Relaxed surfaces of Fe12CN2 (P312)

Miller indices refer to the conventional cell with roughly a = 4.7 Å, c = 8.7 Å. A slab's termination, or an adsorbate's site, needn't be the most stable one. Unless it was free, the lattice is the bulk crystal's, which may come from another functional.

A (20-21) slab (6 C, 72 Fe and 12 N atoms, net moment 194.2 μB), relaxed in r2SCAN with the first 33 atoms held:
90
Lattice="4.5889 0 0 2.2945 18.139 0 0 0 25.4896" pbc="T T F"
Fe 1.558 6.964 10.616
Fe 5.398 13.706 10.664
Fe 3.808 2.398 10.948
Fe 3.031 9.116 11.099
Fe 3.862 15.914 11.149
N 4.589 10.239 11.289
Fe 0.781 4.468 11.413
C 2.294 16.978 11.444
Fe 1.59 11.339 11.519
Fe 5.315 18.066 11.632
Fe 3.757 6.689 11.843
Fe 2.999 13.41 11.984
Fe 1.485 2.13 12.138
N 4.589 14.502 12.246
Fe 5.421 8.841 12.327
Fe 3.104 4.201 12.603
Fe 6.147 15.599 12.554
Fe 3.808 11.032 12.886
Fe 3.031 17.75 13.038
Fe 1.568 6.409 13.088
N 2.294 0.734 13.227
C 4.589 7.473 13.383
Fe 5.37 13.103 13.351
Fe 3.884 1.834 13.457
Fe 3.021 8.561 13.571
Fe 3.757 15.323 13.782
Fe 0.705 3.905 13.922
Fe 1.485 10.765 14.077
N 2.294 4.997 14.185
Fe 5.421 17.475 14.265
Fe 3.853 6.094 14.493
Fe 3.104 12.835 14.542
Fe 1.514 1.527 14.825
Fe 1.791 3.4 7.392
N 2.268 11.124 7.359
C 4.51 17.873 7.381
Fe 5.269 10.181 7.471
Fe 6.05 16.909 7.509
Fe 3.213 5.533 7.632
Fe 3.74 12.172 7.837
Fe 0.862 0.841 7.866
Fe 1.408 7.473 8.007
N 2.302 15.384 8.204
Fe 4.01 3.182 8.387
Fe 3.001 9.788 8.438
Fe 5.239 14.411 8.358
Fe 3.797 16.534 8.62
Fe 0.928 5.202 8.748
Fe 6.017 12.026 8.928
Fe 3.043 0.572 9.014
Fe 3.865 7.28 9.216
N 4.616 1.64 9.342
Fe 3.061 14.052 9.376
C 2.329 8.337 9.451
Fe 1.662 2.692 9.704
Fe 5.327 9.406 9.722
Fe 6.058 16.222 9.897
Fe 3.04 4.81 9.99
Fe 3.791 11.622 10.181
N 4.602 5.885 10.318
Fe 0.823 0.203 10.376
Fe 5.256 8.279 14.939
Fe 6.177 15.001 15.015
Fe 2.997 3.536 15.198
N 2.232 9.328 15.151
C 4.619 16.067 15.318
Fe 3.812 10.394 15.464
Fe 3.048 17.141 15.554
Fe 1.404 5.73 15.734
Fe 5.273 12.523 15.788
Fe 3.786 1.117 16.129
N 2.3 13.6 16.16
Fe 2.907 7.892 16.264
Fe 3.855 14.669 16.417
Fe 0.594 3.242 16.469
Fe 1.349 10.04 16.735
Fe 5.443 16.809 16.887
Fe 1.583 0.824 17.121
Fe 3.631 5.513 17.061
Fe 2.919 12.09 17.132
Fe 5.096 7.557 17.23
N 2.295 17.92 17.336
Fe 2.83 3.1 17.504
C 2.186 6.637 17.475
Fe 5.949 14.493 17.621
Fe 3.648 9.76 17.798
N 4.347 4.06 18.027
Fe 3.236 16.359 17.97
Fe 1.258 5.094 18.07
Fe 5.14 11.839 18.107
